Relaxed point defects in La3B2N4 (Immm)

Each is one defect in a periodic cell, named by the atoms that it adds and removes. Nearby atoms may have rearranged, and its site needn't be the most stable one. Unless it was free, the lattice is the bulk crystal's, which may come from another functional.

One N vacancy (B16La24N31), relaxed in r2SCAN:
71
Lattice="-7.2637 6.4179 0 14.5273 0 0 0 0 -11.0029" pbc="T T T"
La 0 0.006 -10.998
B -1.807 2.299 -10.994
B 1.807 2.299 -10.994
B 5.444 2.301 -11
B 9.083 2.301 -11
B 5.444 4.118 -10.999
B 9.083 4.118 -10.999
N -1.793 1.585 -9.696
N 1.793 1.585 -9.696
N 5.441 1.575 -9.711
N 9.086 1.575 -9.711
N -5.442 4.842 -9.708
N -1.81 4.848 -9.715
N 1.81 4.848 -9.715
N 5.442 4.842 -9.708
La 0 3.288 -8.867
La 3.628 3.203 -8.799
La 7.264 3.204 -8.805
La 10.899 3.203 -8.799
La 5.447 0.003 -7.711
La 9.081 0.003 -7.711
La -5.423 6.388 -7.715
La 5.423 6.388 -7.715
N 3.619 1.626 -6.795
N 7.264 1.617 -6.801
N 10.908 1.626 -6.795
N 0 4.698 -6.77
N -3.655 4.799 -6.793
N 3.655 4.799 -6.793
N 7.264 4.777 -6.809
B 0 0.874 -5.463
B 3.619 0.916 -5.5
B 7.264 0.886 -5.515
B 10.909 0.916 -5.5
La 5.462 3.205 -5.503
La 9.065 3.205 -5.503
La -1.859 3.253 -5.463
La 1.859 3.253 -5.463
B -3.649 5.518 -5.5
B 0 5.481 -5.502
B 3.649 5.518 -5.5
B 7.264 5.497 -5.526
N 0 1.646 -4.294
N 3.622 1.637 -4.212
N 7.264 1.62 -4.228
N 10.906 1.637 -4.212
N -3.638 4.786 -4.217
N 0 4.785 -4.197
N 3.638 4.786 -4.217
N 7.264 4.788 -4.227
La 5.451 0.003 -3.289
La 9.077 0.003 -3.289
La -5.438 6.406 -3.287
La 5.438 6.406 -3.287
La 0 3.217 -2.191
La 3.632 3.205 -2.194
La 7.264 3.214 -2.204
La 10.895 3.205 -2.194
N 1.811 1.574 -1.28
N 5.449 1.578 -1.287
N 9.078 1.578 -1.287
N 12.717 1.574 -1.28
N -5.445 4.84 -1.286
N -1.815 4.841 -1.29
N 1.815 4.841 -1.29
N 5.445 4.84 -1.286
La 7.264 0.019 -0.01
B -1.812 4.121 -0.002
B 1.812 4.121 -0.002
La -3.63 6.416 0
La 3.63 6.416 0
